Relaxed structures from a DFT study of gaseous Ti(SH)3; name: tris(sulfanyl)titanium

They can include metastable forms and fragments. An ion may have rearranged or come apart. Learned potentials proposed many of the starting structures.

The neutral form of Ti(SH)3 (3 H, 3 S and 1 Ti atoms, doublet), relaxed in ωB97X-D3(BJ):
7
pbc="F F F"
Ti 0.133 -0.135 -0.049
S 2.391 -0.421 -0.237
H 2.456 0.847 -0.688
S -0.881 1.696 -0.983
H -2.079 1.118 -0.789
S -1.134 -1.841 0.774
H -0.886 -1.264 1.971

The cation of Ti(SH)3 (3 H, 3 S and 1 Ti atoms, charge +1, singlet), relaxed in ωB97X-D3(BJ):
7
pbc="F F F"
Ti -0.06 -0.429 0.008
S 2.007 -0.081 0.647
H 2.41 -0.371 -0.611
S -0.415 0.195 -2.063
H -1.743 0.166 -1.806
S -1.519 0.419 1.407
H -0.679 0.101 2.418

The anion of Ti(SH)3 (3 H, 3 S and 1 Ti atoms, charge -1, triplet), relaxed in ωB97X-D3(BJ):
7
pbc="F F F"
Ti 0.241 -0.211 0.194
S 2.446 -0.303 -0.782
H 2.546 1.036 -0.718
S -1.174 1.668 -0.383
H -1.679 1.228 -1.544
S -0.783 -2.113 1.265
H -1.597 -1.305 1.967
